Relaxed structures: I-42d CdSnP2(110) on P-4m2 AlInAs2(100) [zincblende (110)]

1 cell of CdSnP2(110) on 2 of AlInAs2(100), with [1-11] along [011]; the film is strained by +2.0% and −1.0% in the plane and −0.7% along its normal. The learned potential PET-MAD placed the film on the substrate, for up to three pairs of terminations. DFT then relaxed up to 6 Å on each side of the interface, with the rest of the substrate held and the rest of the film rigid, and the same atoms of each slab alone.

The interface (12 Al, 24 As, 11 Cd, 12 In, 22 P and 11 Sn atoms), relaxed in r2SCAN+rVV10:
92
Lattice="4.1398 5.8982 0 -4.1398 5.8982 0 0 0 60.48" pbc="T T F"
As -2.072 4.077 7.232
As 2.068 4.077 7.232
In -0.002 5.458 7.887
In -0.002 11.357 7.887
Al -2.068 2.947 9.414
Al -2.068 8.846 9.414
As 0.001 1.599 9.478
As 0.001 7.498 9.478
As -2.066 4.267 11.536
As 2.074 4.267 11.536
In 0.004 5.884 11.574
In 0.004 11.782 11.574
As 0 1.601 13.619
Al -2.07 2.949 13.619
Al 2.07 2.949 13.619
As 0 7.499 13.619
In 0 0 15.689
As -2.07 4.297 15.689
As 2.07 4.297 15.689
In 0 5.898 15.689
As 0 1.601 17.759
Al -2.07 2.949 17.759
Al 2.07 2.949 17.759
As 0 7.499 17.759
In 0 0 19.829
As -2.07 4.297 19.829
As 2.07 4.297 19.829
In 0 5.898 19.829
As 0 1.601 21.899
Al -2.07 2.949 21.899
Al 2.07 2.949 21.899
As 0 7.499 21.899
In 0 0 23.969
As -2.07 4.297 23.969
As 2.07 4.297 23.969
In 0 5.898 23.969
As -0.002 1.601 26.032
As 0 7.499 26.045
Al -2.073 8.838 26.021
Al 2.071 8.844 26.037
In -0.003 0.02 28.119
As -2.083 4.293 28.108
As 2.088 4.289 28.072
In 0.006 5.879 28.104
Al 2.001 2.969 30.145
As 0.011 1.571 30.199
Al -2.005 2.929 30.161
As -0.011 7.517 30.189
P -2.04 4.327 32.118
P 2.067 4.306 32.071
Sn 0.073 5.796 32.176
Cd -0.033 11.705 32.206
P 0.009 7.26 34.22
Sn 2.07 8.715 34.199
Cd -2.063 8.783 34.184
P 0 1.384 34.281
P -2.085 4.318 36.23
P 2.108 4.318 36.316
Cd 0.014 5.79 36.32
Sn 0.009 11.694 36.305
P 0.038 1.373 38.336
P -0.019 7.285 38.398
Sn -2.063 8.754 38.368
Cd 2.083 8.756 38.36
P 2.051 4.335 40.409
Sn 0.008 5.805 40.438
Cd 0.013 11.704 40.445
P -2.031 4.323 40.471
P -0.019 1.387 42.549
P 0.038 7.272 42.487
Cd -2.057 8.756 42.512
Sn 2.076 8.754 42.519
P -2.089 4.335 44.561
P 2.108 4.323 44.623
Cd 0.013 5.806 44.597
Sn 0.008 11.703 44.589
P 0.038 1.373 46.639
P -0.019 7.285 46.701
Sn -2.063 8.754 46.671
Cd 2.083 8.756 46.663
Sn 0.004 5.795 48.722
Cd 0.02 11.676 48.707
P -2.024 4.293 48.773
P 2.048 4.304 48.751
P 0.047 1.377 50.838
P 0.028 7.279 50.763
Sn 2.107 8.702 50.836
Cd -2.031 8.809 50.963
Sn -0.08 11.273 52.442
Cd 0.101 5.399 52.462
P -2.104 4.153 52.969
P 2.148 4.167 53.248

The strained slab of I-42d CdSnP2(110) alone (11 Cd, 22 P and 11 Sn atoms), relaxed in r2SCAN+rVV10:
44
Lattice="4.1398 5.8982 0 -4.1398 5.8982 0 0 0 34.56" pbc="T T F"
P 2.045 4.166 6.53
P -1.988 4.149 6.826
Cd -0.052 11.286 7.334
Sn 0.132 5.36 7.372
Cd 2.055 2.93 8.83
P -0.014 7.289 8.947
P 0.011 1.374 9.028
Sn 2.077 8.707 8.952
P -2.081 4.294 11.015
P 2.118 4.31 11.053
Cd 0.004 5.79 11.081
Sn 0.029 11.687 11.071
P 0.038 1.373 13.098
Sn -2.063 8.754 13.13
Cd 2.083 8.756 13.123
P -0.019 7.285 13.16
P -2.031 4.323 15.234
P 2.051 4.335 15.172
Sn 0.008 5.805 15.2
Cd 0.013 11.704 15.208
P 0.038 7.272 17.25
P -0.019 1.387 17.311
Cd -2.057 8.756 17.274
Sn 2.076 8.754 17.282
P -2.089 4.335 19.323
P 2.108 4.323 19.385
Cd 0.013 5.806 19.359
Sn 0.008 11.703 19.352
P 0.038 1.373 21.401
Sn -2.063 8.754 21.433
Cd 2.083 8.756 21.425
P -0.019 7.285 21.463
P -2.024 4.293 23.535
P 2.048 4.304 23.513
Sn 0.004 5.795 23.485
Cd 0.02 11.676 23.47
P 0.028 7.279 25.525
P 0.047 1.377 25.6
Sn 2.107 8.702 25.598
Cd -2.031 8.809 25.725
Cd 0.101 5.399 27.224
Sn -0.08 11.273 27.205
P -2.104 4.153 27.731
P 2.148 4.167 28.01

The interface (12 Al, 24 As, 11 Cd, 12 In, 22 P and 11 Sn atoms), relaxed in r2SCAN+rVV10:
92
Lattice="4.1398 5.8982 0 -4.1398 5.8982 0 0 0 60.48" pbc="T T F"
As -0.004 1.471 7.109
As -0.004 7.369 7.109
Al -2.074 8.454 7.852
Al 2.066 8.454 7.852
In 0.002 0.035 9.341
In 0.002 5.933 9.341
As -2.07 4.321 9.52
As 2.07 4.321 9.52
As 0 1.577 11.507
As 0 7.475 11.507
Al -2.07 8.831 11.562
Al 2.07 8.831 11.562
In 0 0 13.605
As -2.07 4.297 13.605
As 2.07 4.297 13.605
In 0 5.898 13.605
As 0 1.601 15.675
Al -2.07 2.949 15.675
Al 2.07 2.949 15.675
As 0 7.499 15.675
In 0 0 17.745
As -2.07 4.297 17.745
As 2.07 4.297 17.745
In 0 5.898 17.745
As 0 1.601 19.814
Al -2.07 2.949 19.814
Al 2.07 2.949 19.814
As 0 7.499 19.814
In 0 0 21.884
As -2.07 4.297 21.884
As 2.07 4.297 21.884
In 0 5.898 21.884
As 0 1.601 23.954
Al -2.07 2.949 23.954
Al 2.07 2.949 23.954
As 0 7.499 23.954
In 0.001 0.008 26.032
As -2.067 4.303 26.017
As 2.072 4.309 25.991
In 0.003 5.912 26.043
Al 2.067 2.973 28.047
As 0.011 1.612 28.1
As -0.012 7.51 28.127
Al 2.072 8.828 28.06
As 2.084 4.283 30.079
As -2.088 4.355 30.09
In 0.061 5.883 30.189
In 4.07 5.926 30.186
P -0.016 1.382 32.301
Cd 2.017 2.881 32.279
P 0.016 7.322 32.32
Sn 2.133 8.751 32.262
P -2.077 4.353 34.291
P 2.044 4.341 34.378
Sn -0.01 5.795 34.353
Cd -0.028 11.735 34.373
P -0.036 7.298 36.377
Sn -2.088 8.764 36.421
Cd 2.054 8.79 36.41
P 0.002 1.405 36.46
P 2.073 4.34 38.458
P -2.124 4.353 38.52
Cd -0.022 5.824 38.483
Sn -0.028 11.72 38.491
P -0.053 1.403 40.532
P 0.004 7.289 40.594
Cd -2.092 8.772 40.568
Sn 2.043 8.771 40.561
P -2.067 4.34 42.61
Sn -0.028 5.822 42.642
Cd -0.022 11.723 42.634
P 2.016 4.353 42.672
P 0.004 1.391 44.745
P -0.053 7.302 44.684
Sn -2.097 8.771 44.712
Cd 2.048 8.772 44.719
P 2.073 4.34 46.761
P -2.124 4.353 46.823
Cd -0.022 5.824 46.786
Sn -0.028 11.72 46.794
Cd -2.085 8.744 48.83
Sn 2.039 8.761 48.845
P -0.056 1.373 48.874
P 0.011 7.26 48.896
P -2.077 4.347 50.885
P 2.083 4.344 50.96
Sn 0.002 5.77 50.959
Cd 0.004 11.776 51.085
Sn -2.184 8.341 52.565
Cd 2.136 8.366 52.585
P -0.069 7.119 53.091
P 0.043 1.235 53.371
